Relaxed structures from a DFT study of the reaction P (second layer) + Ge (top layer) → P (top layer) + Ge (second layer) (direct exchange between the top two layers; the two bonded atoms swap places directly, with no adatom or vacancy to help) on clean Ge(001)-2×1

They can include metastable forms and reference structures, such as a clean host or a free molecule. Learned potentials proposed many of the starting structures, and made any amorphous part.

A slab (Ge111H32P, net moment 1 μB), relaxed in r2SCAN+rVV10 with the first 64 atoms held:
144
Lattice="16.001 0 0 0 16.001 0 0 0 22.5" pbc="T T F"
H 2 0.829 6
H 6 0.829 6
H 10.001 0.829 6
H 14.001 0.829 6
H 2 3.171 6
H 6 3.171 6
H 10.001 3.171 6
H 14.001 3.171 6
H 2 4.829 6
H 6 4.829 6
H 10.001 4.829 6
H 14.001 4.829 6
H 2 7.171 6
H 6 7.171 6
H 10.001 7.171 6
H 14.001 7.171 6
H 2 8.83 6
H 6 8.83 6
H 10.001 8.83 6
H 14.001 8.83 6
H 2 11.172 6
H 6 11.172 6
H 10.001 11.172 6
H 14.001 11.172 6
H 2 12.83 6
H 6 12.83 6
H 10.001 12.83 6
H 14.001 12.83 6
H 2 15.172 6
H 6 15.172 6
H 10.001 15.172 6
H 14.001 15.172 6
Ge 2 2 7
Ge 6 2 7
Ge 10.001 2 7
Ge 14.001 2 7
Ge 2 6 7
Ge 6 6 7
Ge 10.001 6 7
Ge 14.001 6 7
Ge 2 10.001 7
Ge 6 10.001 7
Ge 10.001 10.001 7
Ge 14.001 10.001 7
Ge 2 14.001 7
Ge 6 14.001 7
Ge 10.001 14.001 7
Ge 14.001 14.001 7
Ge 0 2 8.414
Ge 4 2 8.414
Ge 8.001 2 8.414
Ge 12.001 2 8.414
Ge 0 6 8.414
Ge 4 6 8.414
Ge 8.001 6 8.414
Ge 12.001 6 8.414
Ge 0 10.001 8.414
Ge 4 10.001 8.414
Ge 8.001 10.001 8.414
Ge 12.001 10.001 8.414
Ge 0 14.001 8.414
Ge 4 14.001 8.414
Ge 8.001 14.001 8.414
Ge 12.001 14.001 8.414
Ge 7.946 -0.001 9.828
Ge 12.006 0.001 9.829
Ge 15.929 0 9.825
Ge 4.056 4.002 9.82
Ge 7.988 3.997 9.812
Ge 12.052 4.002 9.829
Ge 15.985 4.002 9.825
Ge 4.02 7.995 9.828
Ge 7.952 8.004 9.815
Ge 12.023 8 9.822
Ge 15.947 8 9.824
Ge 4.06 12.001 9.821
Ge 7.99 12.002 9.824
Ge 12.055 12.001 9.829
Ge 15.983 12.001 9.827
Ge 4.006 15.998 9.823
Ge 2.031 4 11.146
Ge 9.978 8.044 11.141
Ge 2.03 12.002 11.142
Ge 1.96 15.998 11.144
Ge 9.969 -0.001 11.167
Ge 10.011 3.988 11.153
Ge 1.977 7.999 11.151
Ge 10.025 12.016 11.158
Ge 13.962 0.002 11.336
Ge 6.036 3.974 11.308
Ge 14.026 3.996 11.328
Ge 5.995 8.019 11.322
Ge 13.98 8.007 11.326
Ge 6.03 12.004 11.319
Ge 14.025 12.002 11.334
Ge 5.967 15.983 11.318
Ge 1.986 1.999 12.53
Ge 2.042 5.997 12.541
Ge 10.036 6.027 12.481
Ge 2.003 10.003 12.533
Ge 10.008 10.023 12.545
Ge 1.995 14 12.537
Ge 9.983 2.003 12.553
Ge 9.997 14.005 12.551
Ge 5.969 1.981 12.769
Ge 13.982 2.004 12.802
Ge 6.039 5.986 12.751
Ge 14.012 6.003 12.774
Ge 6.004 10.014 12.784
Ge 14 10 12.798
Ge 6.004 13.993 12.792
Ge 13.989 14.002 12.796
P 8.16 6.024 13.946
Ge 8.037 1.839 14.106
Ge 0.077 1.866 14.13
Ge 3.898 2.118 14.118
Ge 11.887 2.132 14.142
Ge 11.911 5.907 14.11
Ge 0.107 6.123 14.125
Ge 8.083 9.843 14.11
Ge 0.092 9.866 14.128
Ge 3.92 10.134 14.12
Ge 11.911 10.145 14.136
Ge 3.914 13.863 14.125
Ge 11.906 13.875 14.14
Ge 0.079 14.126 14.128
Ge 8.088 14.103 14.135
Ge 3.965 5.863 14.161
Ge 8.965 3.979 14.813
Ge 0.991 3.991 14.916
Ge 3.041 8 14.91
Ge 11.014 8.015 14.888
Ge 0.985 11.998 14.914
Ge 8.996 11.964 14.902
Ge 3.007 15.988 14.91
Ge 10.997 15.999 14.896
Ge 8.585 7.843 15.609
Ge 11.313 4.054 15.715
Ge 0.648 7.994 15.738
Ge 3.378 11.997 15.742
Ge 11.366 12.004 15.748
Ge 0.62 15.995 15.741
Ge 8.622 15.993 15.741
Ge 3.389 3.978 15.751

A slab (Ge111H32P, net moment 1 μB), relaxed in r2SCAN+rVV10 with the first 64 atoms held:
144
Lattice="16.001 0 0 0 16.001 0 0 0 22.5" pbc="T T F"
H 2 0.829 6
H 6 0.829 6
H 10.001 0.829 6
H 14.001 0.829 6
H 2 3.171 6
H 6 3.171 6
H 10.001 3.171 6
H 14.001 3.171 6
H 2 4.829 6
H 6 4.829 6
H 10.001 4.829 6
H 14.001 4.829 6
H 2 7.171 6
H 6 7.171 6
H 10.001 7.171 6
H 14.001 7.171 6
H 2 8.83 6
H 6 8.83 6
H 10.001 8.83 6
H 14.001 8.83 6
H 2 11.172 6
H 6 11.172 6
H 10.001 11.172 6
H 14.001 11.172 6
H 2 12.83 6
H 6 12.83 6
H 10.001 12.83 6
H 14.001 12.83 6
H 2 15.172 6
H 6 15.172 6
H 10.001 15.172 6
H 14.001 15.172 6
Ge 2 2 7
Ge 6 2 7
Ge 10.001 2 7
Ge 14.001 2 7
Ge 2 6 7
Ge 6 6 7
Ge 10.001 6 7
Ge 14.001 6 7
Ge 2 10.001 7
Ge 6 10.001 7
Ge 10.001 10.001 7
Ge 14.001 10.001 7
Ge 2 14.001 7
Ge 6 14.001 7
Ge 10.001 14.001 7
Ge 14.001 14.001 7
Ge 0 2 8.414
Ge 4 2 8.414
Ge 8.001 2 8.414
Ge 12.001 2 8.414
Ge 0 6 8.414
Ge 4 6 8.414
Ge 8.001 6 8.414
Ge 12.001 6 8.414
Ge 0 10.001 8.414
Ge 4 10.001 8.414
Ge 8.001 10.001 8.414
Ge 12.001 10.001 8.414
Ge 0 14.001 8.414
Ge 4 14.001 8.414
Ge 8.001 14.001 8.414
Ge 12.001 14.001 8.414
Ge 4.065 0 9.824
Ge 7.988 0 9.824
Ge 12.064 0 9.824
Ge 15.988 0 9.825
Ge 4.017 4.002 9.829
Ge 7.942 4 9.825
Ge 12.018 3.998 9.823
Ge 15.936 4.001 9.825
Ge 4.055 8 9.817
Ge 7.984 8.001 9.821
Ge 12.068 8 9.82
Ge 15.985 8.001 9.825
Ge 4.017 11.999 9.829
Ge 7.942 12.001 9.825
Ge 12.019 12.002 9.823
Ge 15.936 12.001 9.825
Ge 2.033 0 11.143
Ge 10.032 0 11.144
Ge 1.967 4.001 11.144
Ge 9.974 3.991 11.145
Ge 2.03 8.001 11.144
Ge 10.03 8.001 11.133
Ge 1.967 12 11.144
Ge 9.974 12.009 11.144
Ge 6.033 0 11.33
Ge 14.031 0 11.331
Ge 5.978 4.005 11.337
Ge 13.969 4.002 11.334
Ge 6.018 8.001 11.314
Ge 14.03 8 11.33
Ge 5.978 11.997 11.337
Ge 13.969 11.999 11.334
Ge 1.999 2 12.534
Ge 10.003 1.994 12.538
Ge 1.996 6.001 12.534
Ge 10.018 6 12.506
Ge 1.996 10 12.535
Ge 10.02 10 12.508
Ge 1.999 14.001 12.532
Ge 10.003 14.005 12.534
Ge 6.001 2.002 12.792
Ge 13.998 1.999 12.793
Ge 5.995 6.019 12.791
Ge 13.988 6.005 12.796
Ge 5.995 9.983 12.789
Ge 13.988 9.996 12.794
Ge 6.002 14 12.793
Ge 13.998 14.002 12.794
Ge 3.913 1.872 14.127
Ge 11.913 1.865 14.136
Ge 0.085 2.128 14.128
Ge 8.086 2.144 14.13
Ge 0.08 5.871 14.126
Ge 8.123 5.959 14.075
Ge 3.908 6.136 14.131
Ge 11.892 6.14 14.128
Ge 3.91 9.868 14.132
Ge 11.894 9.863 14.13
Ge 8.122 10.041 14.075
Ge 0.079 10.128 14.126
Ge 0.086 13.87 14.127
Ge 8.089 13.857 14.128
Ge 3.913 14.132 14.126
Ge 11.911 14.138 14.134
Ge 0.986 -0.001 14.914
Ge 8.985 0 14.929
Ge 3.014 4.002 14.912
Ge 11.011 4.004 14.885
Ge 0.979 7.999 14.914
Ge 3.014 12.002 14.912
Ge 11.011 11.999 14.885
P 8.765 8 15.055
Ge 3.378 0.001 15.741
Ge 0.623 4 15.739
Ge 8.626 4.065 15.699
Ge 3.37 8.002 15.748
Ge 11.139 8.001 15.709
Ge 8.626 11.937 15.699
Ge 0.623 11.998 15.739
Ge 11.377 0.001 15.752

A slab (Ge111H32P, net moment 1 μB), relaxed in r2SCAN+rVV10 with the first 64 atoms held:
144
Lattice="16.001 0 0 0 16.001 0 0 0 22.5" pbc="T T F"
H 2 0.829 6
H 6 0.829 6
H 10.001 0.829 6
H 14.001 0.829 6
H 2 3.171 6
H 6 3.171 6
H 10.001 3.171 6
H 14.001 3.171 6
H 2 4.829 6
H 6 4.829 6
H 10.001 4.829 6
H 14.001 4.829 6
H 2 7.171 6
H 6 7.171 6
H 10.001 7.171 6
H 14.001 7.171 6
H 2 8.83 6
H 6 8.83 6
H 10.001 8.83 6
H 14.001 8.83 6
H 2 11.172 6
H 6 11.172 6
H 10.001 11.172 6
H 14.001 11.172 6
H 2 12.83 6
H 6 12.83 6
H 10.001 12.83 6
H 14.001 12.83 6
H 2 15.172 6
H 6 15.172 6
H 10.001 15.172 6
H 14.001 15.172 6
Ge 2 2 7
Ge 6 2 7
Ge 10.001 2 7
Ge 14.001 2 7
Ge 2 6 7
Ge 6 6 7
Ge 10.001 6 7
Ge 14.001 6 7
Ge 2 10.001 7
Ge 6 10.001 7
Ge 10.001 10.001 7
Ge 14.001 10.001 7
Ge 2 14.001 7
Ge 6 14.001 7
Ge 10.001 14.001 7
Ge 14.001 14.001 7
Ge 0 2 8.414
Ge 4 2 8.414
Ge 8.001 2 8.414
Ge 12.001 2 8.414
Ge 0 6 8.414
Ge 4 6 8.414
Ge 8.001 6 8.414
Ge 12.001 6 8.414
Ge 0 10.001 8.414
Ge 4 10.001 8.414
Ge 8.001 10.001 8.414
Ge 12.001 10.001 8.414
Ge 0 14.001 8.414
Ge 4 14.001 8.414
Ge 8.001 14.001 8.414
Ge 12.001 14.001 8.414
Ge 4.059 -0.001 9.822
Ge 7.991 -0.001 9.825
Ge 12.055 0 9.829
Ge 15.982 0 9.828
Ge 4.021 4.006 9.827
Ge 7.954 3.996 9.816
Ge 12.023 4.001 9.822
Ge 15.946 4.001 9.824
Ge 4.056 7.999 9.821
Ge 7.991 8.003 9.812
Ge 12.052 7.998 9.83
Ge 15.985 8.001 9.827
Ge 4.009 12.003 9.823
Ge 7.947 12.001 9.828
Ge 12.007 12 9.828
Ge 15.929 12.001 9.826
Ge 2.029 0.003 11.144
Ge 1.978 4.007 11.149
Ge 9.978 3.953 11.144
Ge 2.032 8.006 11.145
Ge 1.96 12.008 11.141
Ge 10.012 8.011 11.156
Ge 9.97 11.994 11.164
Ge 10.026 15.982 11.16
Ge 14.024 0 11.335
Ge 5.996 3.98 11.321
Ge 13.979 3.994 11.327
Ge 6.037 8.025 11.307
Ge 14.025 8.006 11.33
Ge 5.968 12.018 11.317
Ge 13.962 12 11.337
Ge 6.03 15.996 11.319
Ge 2.003 2.005 12.531
Ge 10.008 1.974 12.549
Ge 2.043 6.009 12.538
Ge 10.039 5.972 12.482
Ge 1.986 10.008 12.528
Ge 1.995 14.005 12.535
Ge 9.996 13.988 12.545
Ge 9.983 9.995 12.556
Ge 6.005 1.985 12.783
Ge 13.998 2.001 12.797
Ge 6.037 6.013 12.75
Ge 14.012 5.997 12.775
Ge 5.973 10.018 12.766
Ge 13.979 9.998 12.8
Ge 6.007 14.006 12.793
Ge 13.989 14.001 12.798
P 8.159 5.972 13.946
Ge 3.92 1.866 14.119
Ge 11.91 1.863 14.136
Ge 0.092 2.128 14.123
Ge 8.082 2.155 14.115
Ge 0.108 5.87 14.123
Ge 11.912 6.097 14.111
Ge 3.902 9.883 14.113
Ge 11.886 9.871 14.145
Ge 0.075 10.128 14.126
Ge 8.038 10.158 14.108
Ge 0.079 13.868 14.131
Ge 8.092 13.895 14.132
Ge 3.915 14.138 14.121
Ge 11.903 14.128 14.136
Ge 3.964 6.136 14.16
Ge 8.964 8.017 14.813
Ge 8.995 0.035 14.899
Ge 3.044 3.999 14.915
Ge 11.017 3.992 14.898
Ge 0.998 8.003 14.908
Ge 3.01 12.012 14.907
Ge 10.996 12.005 14.902
Ge 0.987 15.995 14.911
Ge 8.584 4.157 15.611
Ge 3.378 0.001 15.74
Ge 11.363 0 15.743
Ge 0.648 3.999 15.734
Ge 11.312 7.949 15.717
Ge 3.39 8.024 15.744
Ge 0.622 11.996 15.743
Ge 8.621 12.008 15.742

A slab (Ge111H32P, net moment 1 μB), relaxed in r2SCAN+rVV10 with the first 64 atoms held:
144
Lattice="16.001 0 0 0 16.001 0 0 0 22.5" pbc="T T F"
H 2 0.829 6
H 6 0.829 6
H 10.001 0.829 6
H 14.001 0.829 6
H 2 3.171 6
H 6 3.171 6
H 10.001 3.171 6
H 14.001 3.171 6
H 2 4.829 6
H 6 4.829 6
H 10.001 4.829 6
H 14.001 4.829 6
H 2 7.171 6
H 6 7.171 6
H 10.001 7.171 6
H 14.001 7.171 6
H 2 8.83 6
H 6 8.83 6
H 10.001 8.83 6
H 14.001 8.83 6
H 2 11.172 6
H 6 11.172 6
H 10.001 11.172 6
H 14.001 11.172 6
H 2 12.83 6
H 6 12.83 6
H 10.001 12.83 6
H 14.001 12.83 6
H 2 15.172 6
H 6 15.172 6
H 10.001 15.172 6
H 14.001 15.172 6
Ge 2 2 7
Ge 6 2 7
Ge 10.001 2 7
Ge 14.001 2 7
Ge 2 6 7
Ge 6 6 7
Ge 10.001 6 7
Ge 14.001 6 7
Ge 2 10.001 7
Ge 6 10.001 7
Ge 10.001 10.001 7
Ge 14.001 10.001 7
Ge 2 14.001 7
Ge 6 14.001 7
Ge 10.001 14.001 7
Ge 14.001 14.001 7
Ge 0 2 8.414
Ge 4 2 8.414
Ge 8.001 2 8.414
Ge 12.001 2 8.414
Ge 0 6 8.414
Ge 4 6 8.414
Ge 8.001 6 8.414
Ge 12.001 6 8.414
Ge 0 10.001 8.414
Ge 4 10.001 8.414
Ge 8.001 10.001 8.414
Ge 12.001 10.001 8.414
Ge 0 14.001 8.414
Ge 4 14.001 8.414
Ge 8.001 14.001 8.414
Ge 12.001 14.001 8.414
Ge 4.065 0.002 9.827
Ge 12.063 -0.002 9.823
Ge 15.984 0.002 9.829
Ge 4.007 4 9.82
Ge 7.948 4 9.819
Ge 12.026 4 9.816
Ge 15.936 4 9.827
Ge 4.064 7.998 9.827
Ge 7.983 8.003 9.818
Ge 12.063 8.002 9.824
Ge 15.984 7.999 9.829
Ge 4.018 12.001 9.829
Ge 7.942 12.001 9.825
Ge 12.012 12 9.826
Ge 15.938 12.001 9.824
Ge 7.983 15.998 9.818
Ge 2.032 0.001 11.146
Ge 1.967 4.001 11.148
Ge 9.985 3.998 11.13
Ge 2.032 8.001 11.146
Ge 10.023 8.016 11.132
Ge 1.969 12.001 11.144
Ge 10.024 15.982 11.132
Ge 9.969 11.998 11.152
Ge 6.037 0.002 11.336
Ge 14.025 0.007 11.34
Ge 5.972 4 11.309
Ge 13.97 4 11.338
Ge 6.037 7.998 11.335
Ge 14.025 7.994 11.34
Ge 5.979 12.001 11.336
Ge 13.971 12.001 11.33
Ge 2.002 2.001 12.537
Ge 10.046 1.986 12.486
Ge 2.001 6.001 12.536
Ge 10.046 6.011 12.484
Ge 2.002 10.002 12.535
Ge 10.005 9.999 12.538
Ge 2.002 14.001 12.534
Ge 10.004 13.997 12.534
Ge 5.993 2.02 12.787
Ge 13.985 2.007 12.812
Ge 5.992 5.981 12.787
Ge 13.985 5.993 12.813
Ge 6.008 9.997 12.798
Ge 14.002 10 12.791
Ge 6.009 14.005 12.8
Ge 14.002 14.001 12.793
Ge 8.138 2.131 14.049
Ge 8.138 5.871 14.047
Ge 3.913 1.875 14.138
Ge 11.868 1.901 14.116
Ge 0.085 2.13 14.132
Ge 0.086 5.868 14.133
Ge 3.912 6.128 14.138
Ge 11.867 6.103 14.115
Ge 3.917 9.872 14.128
Ge 11.917 9.873 14.13
Ge 0.088 10.129 14.129
Ge 8.099 10.109 14.136
Ge 0.089 13.869 14.13
Ge 8.102 13.894 14.133
Ge 3.917 14.132 14.128
Ge 11.915 14.133 14.128
Ge 0.987 -0.001 14.915
Ge 9.036 0.018 14.947
Ge 3.007 4.002 14.925
Ge 0.988 7.999 14.915
Ge 9.034 7.985 14.948
Ge 3.019 12.002 14.916
Ge 11.016 12.003 14.912
Ge 11.138 4.002 15.213
P 8.728 4.001 15.39
Ge 11.417 0.018 15.73
Ge 0.619 3.999 15.749
Ge 3.379 8.006 15.745
Ge 11.419 7.986 15.731
Ge 0.627 11.998 15.744
Ge 8.629 12.002 15.741
Ge 3.38 15.998 15.746
